Relaxed surfaces of MgSiLi2Te4 (I-42m)

Miller indices refer to the conventional cell with roughly a = 6.3 Å, c = 11.9 Å. A slab's termination, or an adsorbate's site, needn't be the most stable one. Unless it was free, the lattice is the bulk crystal's, which may come from another functional.

A (001) slab (4 Li, 2 Mg, 2 Si and 8 Te atoms), relaxed in r2SCAN+rVV10:
16
Lattice="6.1812 0 0 0 6.1812 0 0 0 26.8132" pbc="T T F"
Li 0 3.091 7.897
Te 4.311 1.511 8.718
Te 1.87 4.67 8.718
Mg 0 0 10.275
Si 3.091 3.091 10.272
Te 1.64 1.713 11.819
Te 4.541 4.468 11.819
Li 3.091 0 13.333
Li 0 3.091 13.48
Te 4.73 1.377 14.995
Te 1.451 4.804 14.995
Si 0 0 16.542
Mg 3.091 3.091 16.538
Te 1.221 1.58 18.095
Te 4.96 4.601 18.095
Li 3.091 0 18.916
